Relaxed structures from a DFT study of the reaction Si2H6(g) → SiH3* + SiH3* (dissociative adsorption) at the two atoms of one dimer (bare Si and bare Si) on otherwise H-covered Si(001)-2×1, with one Sn atom just under the site

They can include metastable forms and reference structures, such as a clean host or a free molecule. Learned potentials proposed many of the starting structures, and made any amorphous part.

A slab (H52Si113Sn), relaxed in r2SCAN+rVV10 with the first 64 atoms held:
166
Lattice="15.3748 0 0 0 15.3748 0 0 0 27.5" pbc="T T F"
H 1.922 0.789 6
H 5.766 0.789 6
H 9.609 0.789 6
H 13.453 0.789 6
H 1.922 3.055 6
H 5.766 3.055 6
H 9.609 3.055 6
H 13.453 3.055 6
H 1.922 4.633 6
H 5.766 4.633 6
H 9.609 4.633 6
H 13.453 4.633 6
H 1.922 6.899 6
H 5.766 6.899 6
H 9.609 6.899 6
H 13.453 6.899 6
H 1.922 8.476 6
H 5.766 8.476 6
H 9.609 8.476 6
H 13.453 8.476 6
H 1.922 10.742 6
H 5.766 10.742 6
H 9.609 10.742 6
H 13.453 10.742 6
H 1.922 12.32 6
H 5.766 12.32 6
H 9.609 12.32 6
H 13.453 12.32 6
H 1.922 14.586 6
H 5.766 14.586 6
H 9.609 14.586 6
H 13.453 14.586 6
Si 1.922 1.922 6.968
Si 5.766 1.922 6.968
Si 9.609 1.922 6.968
Si 13.453 1.922 6.968
Si 1.922 5.766 6.968
Si 5.766 5.766 6.968
Si 9.609 5.766 6.968
Si 13.453 5.766 6.968
Si 1.922 9.609 6.968
Si 5.766 9.609 6.968
Si 9.609 9.609 6.968
Si 13.453 9.609 6.968
Si 1.922 13.453 6.968
Si 5.766 13.453 6.968
Si 9.609 13.453 6.968
Si 13.453 13.453 6.968
Si 0 1.922 8.327
Si 3.844 1.922 8.327
Si 7.687 1.922 8.327
Si 11.531 1.922 8.327
Si 0 5.766 8.327
Si 3.844 5.766 8.327
Si 7.687 5.766 8.327
Si 11.531 5.766 8.327
Si 0 9.609 8.327
Si 3.844 9.609 8.327
Si 7.687 9.609 8.327
Si 11.531 9.609 8.327
Si 0 13.453 8.327
Si 3.844 13.453 8.327
Si 7.687 13.453 8.327
Si 11.531 13.453 8.327
Si 3.883 0.001 9.684
Si 7.659 0.001 9.685
Si 11.567 0 9.682
Si 15.347 -0.001 9.682
Si 3.872 3.84 9.681
Si 7.658 3.847 9.691
Si 11.565 3.841 9.683
Si 15.335 3.843 9.684
Si 3.867 7.692 9.68
Si 7.651 7.683 9.69
Si 11.556 7.689 9.684
Si 15.334 7.688 9.683
Si 3.886 11.528 9.689
Si 7.654 11.532 9.682
Si 11.567 11.531 9.68
Si 15.349 11.531 9.682
Si 9.612 11.537 10.948
Si 9.616 0.006 10.959
Si 1.914 3.839 10.955
Si 9.62 3.843 10.964
Si 1.91 7.688 10.957
Si 9.609 7.684 10.968
Si 1.928 11.529 10.958
Si 1.927 15.371 10.956
Si 5.771 0.004 11.129
Si 5.758 3.838 11.123
Si 13.448 3.847 11.134
Si 5.748 7.702 11.12
Si 13.444 7.682 11.127
Si 5.776 11.519 11.14
Si 13.458 11.535 11.118
Si 13.458 15.37 11.119
Si 1.93 1.918 12.271
Si 9.622 1.924 12.283
Si 1.867 5.762 12.266
Si 9.625 5.761 12.283
Si 1.927 9.607 12.276
Si 9.574 9.619 12.268
Si 1.928 13.45 12.275
Si 9.613 13.455 12.266
Si 5.78 1.925 12.538
Si 13.463 1.914 12.52
Si 5.651 5.772 12.483
Si 13.439 5.771 12.549
Si 13.462 9.61 12.513
Si 5.77 13.453 12.523
Si 13.458 13.451 12.525
Si 5.798 9.6 12.559
Si 3.67 5.763 13.741
Si 11.423 9.653 13.727
Si 0.116 1.911 13.759
Si 3.742 1.918 13.766
Si 7.817 1.899 13.782
Si 11.444 1.911 13.766
Si 11.419 5.746 13.803
Si 0.085 5.757 13.789
Si 0.109 9.611 13.767
Si 3.745 9.606 13.767
Si 7.828 9.568 13.831
Si 3.741 13.45 13.768
Si 0.113 13.45 13.766
Si 7.8 13.454 13.755
Si 11.426 13.452 13.761
Sn 7.718 5.872 14.012
Si 10.525 7.738 14.728
Si 0.722 3.825 14.986
Si 3.125 3.84 14.977
Si 10.843 3.803 15.025
Si 0.726 7.689 14.978
Si 3.127 7.685 14.979
Si 0.722 11.53 14.988
Si 3.131 11.526 14.988
Si 8.382 11.542 14.968
Si 10.788 11.541 14.979
Si 0.723 15.37 14.986
Si 3.131 15.372 14.987
Si 8.412 15.352 14.98
Si 10.82 15.368 14.987
Si 8.453 3.691 15.152
Si 8.29 7.923 15.505
H 13.297 9.08 16.348
H 0.185 -0.001 16.379
H 3.664 -0.001 16.382
H 0.209 3.792 16.387
H 11.454 3.806 16.389
H 3.666 3.863 16.368
H 0.219 7.704 16.385
H 3.657 7.66 16.374
H 11.27 7.745 16.395
H 0.183 11.527 16.382
H 3.661 11.528 16.384
H 11.35 11.509 16.365
H 7.869 11.559 16.371
H 7.876 15.358 16.373
H 11.359 15.363 16.379
H 8.017 3.518 16.57
H 13.75 5.44 16.588
Si 12.486 8.206 17.227
Si 13.47 6.18 17.84
H 11.865 8.99 18.322
H 14.719 6.406 18.605
H 12.495 5.428 18.668

A slab (H52Si113Sn), relaxed in r2SCAN+rVV10 with the first 64 atoms held:
166
Lattice="15.3748 0 0 0 15.3748 0 0 0 27.5" pbc="T T F"
H 1.922 0.789 6
H 5.766 0.789 6
H 9.609 0.789 6
H 13.453 0.789 6
H 1.922 3.055 6
H 5.766 3.055 6
H 9.609 3.055 6
H 13.453 3.055 6
H 1.922 4.633 6
H 5.766 4.633 6
H 9.609 4.633 6
H 13.453 4.633 6
H 1.922 6.899 6
H 5.766 6.899 6
H 9.609 6.899 6
H 13.453 6.899 6
H 1.922 8.476 6
H 5.766 8.476 6
H 9.609 8.476 6
H 13.453 8.476 6
H 1.922 10.742 6
H 5.766 10.742 6
H 9.609 10.742 6
H 13.453 10.742 6
H 1.922 12.32 6
H 5.766 12.32 6
H 9.609 12.32 6
H 13.453 12.32 6
H 1.922 14.586 6
H 5.766 14.586 6
H 9.609 14.586 6
H 13.453 14.586 6
Si 1.922 1.922 6.968
Si 5.766 1.922 6.968
Si 9.609 1.922 6.968
Si 13.453 1.922 6.968
Si 1.922 5.766 6.968
Si 5.766 5.766 6.968
Si 9.609 5.766 6.968
Si 13.453 5.766 6.968
Si 1.922 9.609 6.968
Si 5.766 9.609 6.968
Si 9.609 9.609 6.968
Si 13.453 9.609 6.968
Si 1.922 13.453 6.968
Si 5.766 13.453 6.968
Si 9.609 13.453 6.968
Si 13.453 13.453 6.968
Si 0 1.922 8.327
Si 3.844 1.922 8.327
Si 7.687 1.922 8.327
Si 11.531 1.922 8.327
Si 0 5.766 8.327
Si 3.844 5.766 8.327
Si 7.687 5.766 8.327
Si 11.531 5.766 8.327
Si 0 9.609 8.327
Si 3.844 9.609 8.327
Si 7.687 9.609 8.327
Si 11.531 9.609 8.327
Si 0 13.453 8.327
Si 3.844 13.453 8.327
Si 7.687 13.453 8.327
Si 11.531 13.453 8.327
Si 3.882 0.002 9.686
Si 7.656 0.001 9.685
Si 11.566 0 9.68
Si 15.349 -0.001 9.681
Si 3.872 3.84 9.682
Si 7.652 3.846 9.69
Si 11.563 3.841 9.681
Si 15.337 3.843 9.682
Si 3.87 7.693 9.681
Si 7.651 7.684 9.693
Si 11.555 7.69 9.684
Si 15.336 7.689 9.682
Si 3.888 11.528 9.69
Si 7.656 11.53 9.686
Si 11.568 11.531 9.68
Si 15.351 11.532 9.681
Si 1.927 0 10.959
Si 9.614 0.004 10.955
Si 1.914 3.841 10.955
Si 9.614 3.838 10.958
Si 1.913 7.691 10.955
Si 9.61 7.683 10.971
Si 1.93 11.53 10.959
Si 9.616 11.529 10.953
Si 5.77 0.007 11.133
Si 5.755 3.84 11.128
Si 13.449 3.844 11.125
Si 5.749 7.701 11.127
Si 13.445 7.685 11.122
Si 5.776 11.517 11.144
Si 13.46 11.537 11.114
Si 13.459 15.37 11.115
Si 1.927 1.922 12.275
Si 9.618 1.921 12.279
Si 1.867 5.766 12.264
Si 9.619 5.753 12.275
Si 1.93 9.609 12.276
Si 9.584 9.611 12.284
Si 1.929 13.453 12.274
Si 9.614 13.454 12.262
Si 5.776 1.929 12.547
Si 13.465 1.913 12.513
Si 5.646 5.772 12.496
Si 13.442 5.768 12.531
Si 13.469 9.615 12.509
Si 5.769 13.454 12.525
Si 13.461 13.452 12.52
Si 5.798 9.598 12.569
Si 11.442 9.66 13.742
Si 0.11 1.916 13.762
Si 3.735 1.925 13.775
Si 7.819 1.899 13.786
Si 11.446 1.906 13.754
Si 11.422 5.731 13.774
Si 0.08 5.765 13.775
Si 3.658 5.768 13.752
Si 0.111 9.615 13.764
Si 3.74 9.604 13.775
Si 7.834 9.572 13.842
Si 0.114 13.453 13.764
Si 3.74 13.452 13.77
Si 7.803 13.455 13.752
Si 11.429 13.454 13.753
Sn 7.722 5.863 14.017
Si 10.581 7.721 14.733
Si 3.127 -0.001 14.989
Si 0.696 3.839 14.987
Si 3.103 3.845 14.987
Si 10.862 3.797 15.016
Si 0.695 7.691 14.987
Si 3.101 7.688 14.99
Si 0.721 11.534 14.986
Si 3.129 11.53 14.989
Si 8.388 11.55 14.972
Si 10.797 11.552 14.985
Si 0.719 15.373 14.986
Si 8.416 15.35 14.979
Si 10.824 15.367 14.981
Si 8.471 3.687 15.158
Si 8.333 7.914 15.49
H 11.547 7.861 16.224
H 3.658 -0.001 16.385
H 0.154 3.832 16.379
H 11.498 3.795 16.368
H 3.643 3.869 16.379
H 0.148 7.699 16.378
H 3.635 7.662 16.383
H 0.18 11.532 16.379
H 3.658 11.534 16.386
H 11.37 11.543 16.366
H 7.864 11.581 16.371
H 0.18 15.373 16.379
H 7.882 15.352 16.374
H 11.367 15.365 16.372
H 8.04 3.516 16.578
H 10.373 6.026 17.338
Si 11.052 7.313 17.602
H 9.587 10.124 17.765
H 12.378 7.039 18.224
Si 9.787 8.97 18.667
H 8.502 8.401 19.125
H 10.575 9.408 19.852

A slab (H52Si113Sn), relaxed in r2SCAN+rVV10 with the first 64 atoms held:
166
Lattice="15.3748 0 0 0 15.3748 0 0 0 27.5" pbc="T T F"
H 1.922 0.789 6
H 5.766 0.789 6
H 9.609 0.789 6
H 13.453 0.789 6
H 1.922 3.055 6
H 5.766 3.055 6
H 9.609 3.055 6
H 13.453 3.055 6
H 1.922 4.633 6
H 5.766 4.633 6
H 9.609 4.633 6
H 13.453 4.633 6
H 1.922 6.899 6
H 5.766 6.899 6
H 9.609 6.899 6
H 13.453 6.899 6
H 1.922 8.476 6
H 5.766 8.476 6
H 9.609 8.476 6
H 13.453 8.476 6
H 1.922 10.742 6
H 5.766 10.742 6
H 9.609 10.742 6
H 13.453 10.742 6
H 1.922 12.32 6
H 5.766 12.32 6
H 9.609 12.32 6
H 13.453 12.32 6
H 1.922 14.586 6
H 5.766 14.586 6
H 9.609 14.586 6
H 13.453 14.586 6
Si 1.922 1.922 6.968
Si 5.766 1.922 6.968
Si 9.609 1.922 6.968
Si 13.453 1.922 6.968
Si 1.922 5.766 6.968
Si 5.766 5.766 6.968
Si 9.609 5.766 6.968
Si 13.453 5.766 6.968
Si 1.922 9.609 6.968
Si 5.766 9.609 6.968
Si 9.609 9.609 6.968
Si 13.453 9.609 6.968
Si 1.922 13.453 6.968
Si 5.766 13.453 6.968
Si 9.609 13.453 6.968
Si 13.453 13.453 6.968
Si 0 1.922 8.327
Si 3.844 1.922 8.327
Si 7.687 1.922 8.327
Si 11.531 1.922 8.327
Si 0 5.766 8.327
Si 3.844 5.766 8.327
Si 7.687 5.766 8.327
Si 11.531 5.766 8.327
Si 0 9.609 8.327
Si 3.844 9.609 8.327
Si 7.687 9.609 8.327
Si 11.531 9.609 8.327
Si 0 13.453 8.327
Si 3.844 13.453 8.327
Si 7.687 13.453 8.327
Si 11.531 13.453 8.327
Si 3.882 0.002 9.686
Si 7.656 0.001 9.685
Si 11.566 0 9.681
Si 15.349 -0.001 9.681
Si 3.871 3.84 9.682
Si 7.652 3.846 9.69
Si 11.563 3.841 9.681
Si 15.337 3.843 9.682
Si 3.869 7.692 9.681
Si 7.651 7.684 9.693
Si 11.556 7.69 9.684
Si 15.336 7.689 9.682
Si 3.888 11.528 9.69
Si 7.656 11.53 9.686
Si 11.568 11.531 9.68
Si 15.351 11.531 9.681
Si 1.927 0 10.959
Si 9.614 0.004 10.955
Si 1.914 3.841 10.956
Si 9.614 3.838 10.957
Si 1.913 7.691 10.956
Si 9.61 7.682 10.972
Si 1.93 11.53 10.959
Si 9.616 11.53 10.952
Si 5.77 0.007 11.132
Si 5.754 3.84 11.127
Si 13.449 3.844 11.126
Si 5.749 7.701 11.126
Si 13.445 7.685 11.123
Si 5.776 11.518 11.143
Si 13.46 11.536 11.115
Si 13.459 15.37 11.115
Si 1.927 1.922 12.275
Si 9.618 1.922 12.279
Si 1.868 5.766 12.265
Si 9.622 5.752 12.275
Si 1.93 9.609 12.277
Si 9.586 9.612 12.282
Si 1.929 13.453 12.274
Si 9.614 13.454 12.262
Si 5.776 1.929 12.546
Si 13.465 1.913 12.513
Si 5.645 5.772 12.494
Si 13.443 5.769 12.533
Si 13.47 9.614 12.511
Si 5.769 13.454 12.524
Si 13.461 13.452 12.521
Si 5.798 9.599 12.567
Si 11.442 9.659 13.743
Si 0.11 1.917 13.763
Si 3.736 1.925 13.775
Si 7.819 1.899 13.786
Si 11.446 1.906 13.754
Si 11.423 5.731 13.778
Si 0.082 5.766 13.777
Si 3.659 5.768 13.753
Si 0.113 9.614 13.766
Si 3.741 9.605 13.775
Si 7.833 9.575 13.836
Si 0.114 13.453 13.764
Si 3.74 13.453 13.77
Si 7.802 13.456 13.751
Si 11.428 13.453 13.754
Sn 7.722 5.86 14.012
Si 10.581 7.721 14.736
Si 0.719 -0.002 14.986
Si 3.128 -0.001 14.989
Si 0.697 3.839 14.988
Si 3.104 3.845 14.987
Si 10.862 3.796 15.017
Si 0.699 7.691 14.99
Si 3.106 7.689 14.992
Si 0.721 11.534 14.987
Si 3.13 11.53 14.989
Si 8.388 11.55 14.97
Si 10.796 11.551 14.987
Si 8.416 15.35 14.979
Si 10.824 15.367 14.981
Si 8.47 3.687 15.157
Si 8.33 7.914 15.478
H 11.522 7.865 16.238
H 3.659 -0.001 16.385
H 0.156 3.832 16.38
H 11.497 3.794 16.37
H 3.645 3.868 16.379
H 0.151 7.7 16.381
H 3.651 7.664 16.383
H 0.181 11.533 16.38
H 3.659 11.534 16.385
H 11.366 11.542 16.368
H 7.863 11.577 16.368
H 0.181 15.373 16.379
H 7.882 15.353 16.373
H 11.367 15.364 16.372
H 8.037 3.52 16.577
H 10.362 6.006 17.323
Si 11.012 7.304 17.606
H 9.533 10.104 17.782
H 12.333 7.047 18.246
Si 9.696 8.927 18.662
H 8.392 8.346 19.048
H 10.433 9.34 19.889
